Relaxed structures: P-3m1 PtTe2(0001) on P21/c GeS2(001)

8 cells of PtTe2(0001) on 1 of GeS2(001), with [1-100] along [100]; the film is strained by −0.3% and −4.1% in the plane and +4.1% along its normal. The learned potential PET-MAD placed the film on the substrate, for up to three pairs of terminations. DFT then relaxed up to 6 Å on each side of the interface, with the rest of the substrate held and the rest of the film rigid, and the same atoms of each slab alone.

The interface (32 Ge, 24 Pt, 64 S and 48 Te atoms), relaxed in r2SCAN+rVV10:
168
Lattice="6.7167 0 0 0 16.1174 0 0 0 51.2" pbc="T T F"
S 4.19 5.237 6.844
S 0.811 5.28 6.851
S 2.165 1.76 6.998
S 5.541 8.606 7.125
S 1.497 14.319 7.202
S 4.841 12.149 7.278
S 4.791 15.656 8.117
S 1.433 10.85 8.188
Ge 2.595 16.022 8.151
Ge 5.853 4.895 8.267
Ge 2.499 5.55 8.25
Ge 5.955 10.474 8.257
Ge 1.462 12.935 8.934
Ge 1.343 2.411 8.974
S 5.87 2.808 9.029
Ge 4.803 13.602 8.953
S 2.524 7.586 9.148
Ge 4.719 7.967 9.106
S 2.47 4.095 9.914
S 5.807 6.244 10.03
S 1.758 0.553 10.123
S 5.147 9.828 10.243
S 6.496 13.305 10.343
S 3.112 13.293 10.36
S 4.127 2.712 12.636
S 0.726 2.716 12.656
S 2.064 6.241 12.73
S 1.42 9.818 12.929
S 5.468 15.525 12.913
S 4.747 11.985 13.088
S 4.699 8.467 13.819
Ge 2.501 8.097 13.872
Ge 2.426 2.441 14.041
S 1.357 13.26 13.972
Ge 5.881 13.653 14.05
Ge 5.768 3.103 14.073
Ge 1.264 5.595 14.716
Ge 4.718 10.5 14.725
Ge 1.376 11.161 14.693
S 5.787 5.201 14.795
Ge 4.643 0.039 14.895
S 2.446 0.409 14.948
S 2.397 3.926 15.679
S 5.724 1.759 15.838
S 1.676 7.466 15.854
S 5.081 14.3 16.036
S 3.017 10.771 16.13
S 6.418 10.775 16.111
S 0.641 5.343 18.386
S 4.042 5.347 18.366
S 1.978 1.818 18.46
S 5.383 8.651 18.642
S 1.335 14.358 18.659
S 4.662 12.191 18.817
S 4.613 15.709 19.548
Ge 2.416 16.079 19.601
S 1.271 10.916 19.701
Ge 5.683 4.956 19.803
Ge 2.341 5.618 19.771
Ge 5.795 10.523 19.78
Ge 1.178 2.464 20.446
Ge 1.291 13.015 20.423
S 5.702 2.857 20.524
Ge 4.633 13.676 20.455
Ge 4.558 8.02 20.625
S 2.36 7.65 20.677
S 2.312 4.132 21.408
S 1.59 0.592 21.584
S 5.638 6.3 21.567
S 4.995 9.876 21.766
S 6.332 13.402 21.84
S 2.931 13.405 21.86
S 0.748 2.82 24.278
S 4.123 2.83 24.261
S 2.002 6.196 24.298
S 1.394 9.81 24.289
S 4.714 12.025 24.422
S 5.391 15.601 24.38
S 4.67 8.484 25.2
Ge 2.471 8.123 25.303
S 1.321 13.292 25.288
Ge 5.845 13.678 25.416
Ge 2.439 2.518 25.681
Ge 5.782 3.162 25.694
Ge 1.344 11.195 26.026
Ge 4.7 10.539 26.056
Ge 1.272 5.652 26.346
Ge 4.628 0.044 26.411
S 2.443 0.464 26.542
S 5.805 5.233 26.507
S 2.404 3.992 27.349
S 5.744 1.727 27.393
S 1.719 7.587 27.351
S 6.39 10.819 27.455
S 3.007 10.861 27.46
S 5.084 14.244 27.451
Te 1.362 1.856 30.387
Te 4.717 3.89 30.387
Te 1.337 5.892 30.401
Te 4.723 7.923 30.382
Te 4.72 11.936 30.446
Te 1.366 13.936 30.381
Te 4.692 15.974 30.408
Te 1.362 9.918 30.452
Pt 3.62 1.873 31.82
Pt 0.261 3.872 31.816
Pt 3.622 5.897 31.806
Pt 0.26 7.902 31.841
Pt 3.619 13.957 31.838
Pt 0.265 15.964 31.804
Pt 3.628 9.923 31.854
Pt 0.27 11.936 31.852
Te 5.891 1.86 33.198
Te 2.53 3.885 33.199
Te 5.876 5.88 33.206
Te 2.531 7.896 33.22
Te 5.896 9.917 33.234
Te 2.537 11.943 33.233
Te 5.891 13.963 33.217
Te 2.518 15.978 33.205
Te 1.49 1.865 35.94
Te 4.848 3.88 35.94
Te 1.49 5.895 35.94
Te 4.848 7.91 35.94
Te 1.49 9.924 35.94
Te 4.848 11.939 35.94
Te 1.49 13.954 35.94
Te 4.848 15.968 35.94
Pt 3.752 1.867 37.356
Pt 0.394 3.881 37.356
Pt 3.752 5.896 37.356
Pt 0.394 7.911 37.356
Pt 3.752 9.925 37.356
Pt 0.394 11.94 37.356
Pt 3.752 13.955 37.356
Pt 0.394 15.969 37.356
Te 6.013 1.866 38.772
Te 2.654 3.881 38.772
Te 6.013 5.896 38.772
Te 2.654 7.91 38.772
Te 6.013 9.925 38.772
Te 2.654 11.94 38.772
Te 6.013 13.954 38.772
Te 2.654 15.969 38.772
Te 1.612 1.858 41.513
Te 4.971 3.873 41.513
Te 1.612 5.888 41.513
Te 4.971 7.902 41.513
Te 1.612 9.917 41.513
Te 4.971 11.932 41.513
Te 1.612 13.946 41.513
Te 4.971 15.961 41.513
Pt 3.881 1.858 42.92
Pt 0.523 3.873 42.92
Pt 3.881 5.888 42.92
Pt 0.523 7.902 42.92
Pt 3.881 9.917 42.92
Pt 0.523 11.932 42.92
Pt 3.881 13.946 42.92
Pt 0.523 15.961 42.92
Te 6.152 1.857 44.355
Te 2.793 3.872 44.355
Te 6.152 5.887 44.355
Te 2.793 7.901 44.355
Te 6.152 9.916 44.355
Te 2.793 11.931 44.355
Te 6.152 13.945 44.355
Te 2.793 15.96 44.355

The strained slab of P-3m1 PtTe2(0001) alone (24 Pt and 48 Te atoms), relaxed in r2SCAN+rVV10:
72
Lattice="6.7167 0 0 0 16.1174 0 0 0 28" pbc="T T F"
Te 1.377 1.868 7.032
Te 4.734 3.884 7.031
Te 1.376 5.898 7.028
Te 4.734 7.914 7.03
Te 1.378 9.93 7.034
Te 4.735 11.946 7.034
Te 1.376 13.958 7.034
Te 4.735 15.972 7.035
Pt 3.642 1.869 8.462
Pt 0.284 3.884 8.46
Pt 3.641 5.899 8.459
Pt 0.284 7.913 8.46
Pt 3.645 9.929 8.462
Pt 0.284 11.943 8.464
Pt 3.641 13.958 8.465
Pt 0.285 15.972 8.465
Te 5.909 1.871 9.845
Te 2.549 3.885 9.844
Te 5.907 5.899 9.842
Te 2.549 7.914 9.843
Te 5.909 9.927 9.846
Te 2.55 11.942 9.847
Te 5.908 13.958 9.848
Te 2.551 15.973 9.848
Te 1.512 1.873 12.594
Te 4.871 3.887 12.594
Te 1.512 5.902 12.594
Te 4.871 7.917 12.594
Te 1.512 9.931 12.594
Te 4.871 11.946 12.594
Te 1.512 13.961 12.594
Te 4.871 15.976 12.594
Pt 3.775 1.874 14.01
Pt 0.416 3.889 14.01
Pt 3.775 5.903 14.01
Pt 0.416 7.918 14.01
Pt 3.775 9.933 14.01
Pt 0.416 11.947 14.01
Pt 3.775 13.962 14.01
Pt 0.416 15.977 14.01
Te 6.035 1.873 15.427
Te 2.677 3.888 15.427
Te 6.035 5.903 15.427
Te 2.677 7.918 15.427
Te 6.035 9.932 15.427
Te 2.677 11.947 15.427
Te 6.035 13.961 15.427
Te 2.677 15.976 15.427
Te 1.635 1.866 18.168
Te 4.994 3.88 18.168
Te 1.635 5.895 18.168
Te 4.994 7.91 18.168
Te 1.635 9.924 18.168
Te 4.994 11.939 18.168
Te 1.635 13.954 18.168
Te 4.994 15.968 18.168
Pt 3.904 1.866 19.574
Pt 0.546 3.88 19.574
Pt 3.904 5.895 19.574
Pt 0.546 7.91 19.574
Pt 3.904 9.924 19.574
Pt 0.546 11.939 19.574
Pt 3.904 13.954 19.574
Pt 0.546 15.968 19.574
Te 6.175 1.865 21.009
Te 2.816 3.879 21.009
Te 6.175 5.894 21.009
Te 2.816 7.909 21.009
Te 6.175 9.923 21.009
Te 2.816 11.938 21.009
Te 6.175 13.953 21.009
Te 2.816 15.967 21.009
